Relaxed point defects in ZnInAlO4 (Cmcm)

Each is one defect in a periodic cell, named by the atoms that it adds and removes. Nearby atoms may have rearranged, and its site needn't be the most stable one. Unless it was free, the lattice is the bulk crystal's, which may come from another functional.

In in place of one O atom (Al12In13O47Zn12, charge +2, atomic moments summing to 0.7 μB), loosely relaxed in r2SCAN:
84
Lattice="8.6564 -4.3984 0 0 8.7968 6.3475 0 -8.7968 6.3475" pbc="T T T"
O 4.324 -4.322 1.61
O 7.081 -4.224 1.586
Al 5.613 -3.145 1.613
Zn 7.757 -1.716 1.638
Zn 2.797 -1.501 1.593
O 1.491 0.087 1.589
O 4.193 0.083 1.627
O 0.018 -2.141 3.04
O 5.883 -2.07 2.969
O 2.888 2.298 3.046
In 0.011 -0.03 3.153
In 5.685 0.066 3.21
O 5.825 -6.671 3.277
In 2.813 -4.406 3.257
O 2.92 -2.282 3.337
O 8.618 -2.295 3.267
O 4.621 -4.412 4.553
Al 8.477 -10.132 4.656
Al 5.856 -5.7 4.707
Zn 6.193 -2.869 4.686
Al 2.87 -1.212 4.705
O 1.538 -0.038 4.704
Al 0.032 3.09 4.702
O 1.375 4.271 4.718
O 7.197 -8.898 4.793
Zn 8.603 -7.357 4.76
Zn 2.843 -7.348 4.787
O 1.212 -4.588 4.761
O 7.243 -4.562 4.778
O 7.273 -0.176 4.754
O 4.252 -0.077 4.775
Zn 8.615 1.421 4.786
Zn 2.898 1.519 4.798
Al 5.794 3.1 4.785
O 4.426 4.274 4.838
O 8.621 -11 6.212
O 5.698 -6.606 6.191
O 8.581 -2.281 6.15
O 2.787 -2.011 6.232
O 5.766 2.097 6.203
O 2.92 6.502 6.216
In 5.626 -8.738 6.334
In 3.823 -3.774 6.34
In 0.112 -0.002 6.348
In 5.767 -0.03 6.361
In 2.833 4.398 6.372
In 8.631 4.38 6.36
O 2.816 -6.607 6.538
O 8.613 -6.53 6.493
O 5.663 -2.284 6.513
O 2.829 2.296 6.523
O 8.647 2.261 6.497
O 5.827 -10.885 6.578
In 1.475 -5.025 6.94
O 7.126 -8.61 7.932
Al 8.468 -7.462 7.939
Zn 5.876 -5.844 7.936
O 7.275 -4.284 7.937
O 7.281 0.078 7.918
O 4.258 0.153 7.944
Al 8.617 1.289 7.942
Zn 0.069 2.94 7.877
Zn 5.728 2.935 7.908
Al 2.857 -7.548 7.998
Zn 2.846 -1.37 8.019
O 1.546 0.171 7.975
Al 2.906 1.347 7.975
O 1.339 4.526 7.959
Al 6.019 -3.043 8.096
O 4.684 -4.241 8.212
O 0.041 -2.175 9.394
O 2.9 2.292 9.436
O 5.844 -2.063 9.5
In 0.038 -0.032 9.548
In 5.745 0.035 9.526
In 2.999 -4.397 9.566
O 8.628 -2.308 9.591
O 5.815 -6.638 9.67
O 2.891 -2.302 9.668
O 7.139 -4.498 11.128
Al 2.856 -1.329 11.122
O 1.499 -0.148 11.137
O 4.19 -0.123 11.099
Zn 5.727 -2.94 11.197

In in place of one O atom (Al12In13O47Zn12, charge +4, atomic moments summing to 0.6 μB), relaxed in r2SCAN:
84
Lattice="8.6564 -4.3984 0 0 8.7968 6.3475 0 -8.7968 6.3475" pbc="T T T"
O 7.199 -4.269 1.592
Al 5.889 -3.058 1.567
O 1.507 0.103 1.628
O 4.483 -4.207 1.663
Zn 2.906 -1.401 1.693
O 0.194 -2.316 2.995
O 2.663 2.304 3.007
In 2.764 -4.5 3.091
O 5.914 -2.096 3.069
In 0.006 -0.259 3.11
In 5.72 0.132 3.113
O 5.941 -6.6 3.276
O 3.031 -2.326 3.398
Zn 4.765 -2.745 4.607
In 7.524 -2.131 4.574
O 7.252 -9.043 4.71
Zn 8.535 -7.463 4.74
Zn 2.879 -7.319 4.733
Al 5.789 -5.627 4.721
O 1.329 -4.58 4.726
O 4.314 -4.614 4.703
O 7.206 -4.432 4.716
O 1.427 -0.061 4.74
O 4.153 -0.123 4.712
O 7.163 -0.049 4.709
Zn 2.966 1.482 4.685
Al 5.839 3.128 4.687
Zn 0.052 5.67 4.746
Al 0.003 -5.785 4.806
Al 2.725 -1.248 4.777
O 1.586 4.306 4.981
O 5.835 -6.669 6.127
O 2.965 -2.297 6.153
O 5.839 -2.161 6.184
O 5.596 2.209 6.152
In 3.445 4.838 6.241
O 8.619 -11.124 6.273
In 5.743 -8.818 6.301
In 2.783 -4.451 6.322
In 5.7 0.09 6.286
Al 1.27 3.251 6.349
O 2.813 6.75 6.26
O 5.677 -11.003 6.394
In 8.648 -4.533 6.383
O 8.606 -2.256 6.427
O 0.054 -2.219 6.446
O 8.565 2.232 6.433
O 2.854 -6.543 6.465
O 2.75 2.31 6.468
Al 5.691 -3.129 7.693
O 1.377 4.418 7.706
Zn 5.711 -5.839 7.834
O 4.344 -4.261 7.83
Al 0.006 5.619 7.838
O 7.273 -8.734 7.908
O 4.23 -8.635 7.921
Al 2.84 -7.478 7.917
Al 8.616 -7.523 7.933
Zn 0.045 -5.826 7.921
O 7.102 -4.263 7.859
Zn 2.888 -1.51 7.921
O 1.538 0.051 7.89
O 4.239 0.11 7.861
O 7.233 0.139 7.869
Al 2.869 1.252 7.911
Zn 5.821 2.958 7.889
O 1.326 -4.303 7.968
Zn 7.846 -1.687 8.241
O 5.93 -2.065 9.093
O 2.957 2.231 9.326
O 8.635 -6.593 9.397
In 2.878 -4.393 9.504
In 0.032 -0.095 9.502
In 5.708 0.103 9.485
O 5.66 -6.594 9.578
O 2.943 -2.283 9.666
O 0.059 2.009 9.74
O 4.545 -4.419 10.923
Zn 5.996 -2.871 10.904
O 4.266 -0.094 11.044
O 7.189 -4.513 11.072
Al 2.888 -1.242 11.065
O 1.539 -0.091 11.066
In 0.054 -0.058 12.653

In in place of one Zn atom (Al12In13O48Zn11, charge +1), loosely relaxed in r2SCAN:
84
Lattice="8.6564 -4.3984 0 0 8.7968 6.3475 0 -8.7968 6.3475" pbc="T T T"
O 4.42 -4.273 1.585
O 7.161 -4.231 1.585
Al 5.754 -3.09 1.583
Zn 2.872 -1.447 1.585
O 1.497 0.173 1.583
O 0.018 -2.157 3.035
O 5.834 -2.103 3.018
O 2.826 2.299 3.016
In 2.888 -4.399 3.171
In -0.001 -0.073 3.194
In 5.741 0.011 3.189
O 5.792 -6.673 3.307
O 2.913 -2.275 3.306
O 0.001 2.066 3.404
Al 0.001 -5.696 4.703
O 4.424 -4.518 4.748
Zn 2.861 1.45 4.747
O 1.359 4.271 4.75
Zn 0.001 5.843 4.744
O 7.3 -8.924 4.766
Zn 2.862 -7.348 4.764
Al 5.771 -5.715 4.76
O 1.36 -4.527 4.768
O 7.133 -4.539 4.762
Zn 0.002 -2.955 4.773
Zn 5.798 -2.949 4.751
Al 2.889 -1.316 4.763
O 1.527 -0.141 4.756
O 4.236 -0.12 4.762
O 7.299 -0.128 4.752
Al 0.001 3.1 4.817
Al 5.769 3.083 4.757
O 4.422 4.278 4.769
O 8.655 -11.126 6.118
O 5.741 -6.678 6.214
O 2.873 -2.279 6.213
O 8.655 -2.28 6.235
O 5.79 2.124 6.209
O 2.908 6.522 6.211
In 5.741 -8.786 6.326
In 2.926 -4.381 6.332
In 0.004 0.011 6.348
In 8.654 4.327 6.322
In 2.889 4.398 6.347
In 5.763 0.006 6.353
O 5.83 -10.9 6.497
O 2.83 -6.499 6.496
O 8.642 -6.503 6.478
O 5.769 -2.115 6.474
O 2.885 2.281 6.473
O 0.017 6.64 6.483
O 4.239 -8.673 7.931
O 7.311 -8.662 7.932
Al 2.904 -7.485 7.93
In 0.003 -5.923 7.935
Zn 5.783 -5.832 7.932
O 1.342 -4.264 7.932
O 4.417 -4.264 7.931
O 7.128 -4.268 7.932
Al 5.779 -3.073 7.931
Al 0 -3.038 7.932
Zn 2.889 -1.434 7.932
O 1.528 0.13 7.932
O 4.24 0.136 7.932
O 7.297 0.118 7.932
Al 2.881 1.322 7.931
Zn 5.77 2.946 7.932
Zn 0.001 2.953 7.935
O 1.368 4.517 7.932
Al 0.003 5.684 7.932
O 8.641 -6.504 9.386
O 5.769 -2.115 9.389
O 2.887 2.282 9.388
In 2.926 -4.381 9.531
In 0.004 0.01 9.516
In 5.763 0.006 9.513
O 5.741 -6.678 9.65
O 0.002 2.117 9.634
O 2.875 -2.279 9.651
O 7.132 -4.538 11.102
Zn 5.797 -2.95 11.113
Al 2.889 -1.315 11.101
O 1.526 -0.139 11.109
O 4.236 -0.12 11.102

In in place of one Zn atom (Al12In13O48Zn11, charge -1), loosely relaxed in r2SCAN:
84
Lattice="8.6564 -4.3984 0 0 8.7968 6.3475 0 -8.7968 6.3475" pbc="T T T"
O 4.416 -4.27 1.585
O 7.139 -4.262 1.587
Al 5.762 -3.092 1.584
Zn 2.878 -1.445 1.585
O 1.51 0.143 1.582
O 0.009 -2.158 3.039
O 5.812 -2.112 3.023
O 2.832 2.293 3.016
In 8.655 -4.464 3.19
In 2.89 -4.398 3.169
In 5.749 0.011 3.181
O 5.776 -6.675 3.308
O 2.907 -2.277 3.308
O 8.653 -2.364 3.464
O 7.301 -8.922 4.75
Al 0.001 -5.696 4.688
O 4.42 -4.519 4.747
Zn 2.849 1.445 4.744
Zn 0 5.839 4.739
Zn 2.853 -7.354 4.764
Al 5.763 -5.715 4.758
O 1.36 -4.525 4.755
O 7.125 -4.55 4.772
Zn 0.002 -2.958 4.778
Zn 5.806 -2.955 4.752
Al 2.896 -1.315 4.76
O 1.532 -0.152 4.766
O 4.237 -0.119 4.761
O 7.299 -0.127 4.767
Al 0 3.1 4.833
Al 5.762 3.083 4.759
O 1.357 4.272 4.764
O 4.42 4.278 4.767
O 8.654 -11.156 6.061
O 5.74 -6.672 6.209
O 2.896 -2.274 6.207
O 5.775 2.122 6.209
O 2.906 6.521 6.21
In 5.751 -8.786 6.335
In 2.919 -4.383 6.337
In 0.004 0.019 6.345
In 5.759 0.003 6.349
O 0.002 2.126 6.257
In 8.654 4.335 6.326
In 2.89 4.398 6.346
O 5.816 -10.907 6.494
O 2.844 -6.506 6.49
O 8.652 -6.493 6.476
O 5.779 -2.119 6.478
O 2.883 2.276 6.475
O 0.009 6.64 6.479
O 4.233 -8.67 7.932
O 7.291 -8.611 7.931
Al 2.889 -7.488 7.928
In 0.01 -5.919 7.937
Zn 5.783 -5.838 7.933
O 4.429 -4.265 7.929
O 7.133 -4.269 7.932
O 1.374 -4.209 7.93
Al 5.786 -3.079 7.931
Al 0.003 -3.028 7.931
Zn 2.883 -1.44 7.931
Zn 8.655 -1.42 7.937
O 1.533 0.129 7.931
O 4.239 0.135 7.933
O 7.291 0.133 7.931
Al 2.882 1.318 7.93
Zn 5.77 2.949 7.932
O 1.365 4.53 7.934
Al 0 5.693 7.933
O 8.649 -6.494 9.387
O 5.78 -2.118 9.384
O 2.884 2.278 9.384
In 2.918 -4.382 9.526
In 0.004 0.017 9.519
In 5.761 0.003 9.516
O 0.004 2.125 9.614
O 5.737 -6.673 9.656
O 2.897 -2.272 9.655
O 7.125 -4.548 11.095
Zn 5.803 -2.955 11.112
Al 2.897 -1.315 11.105
O 1.534 -0.15 11.097
O 4.24 -0.12 11.105
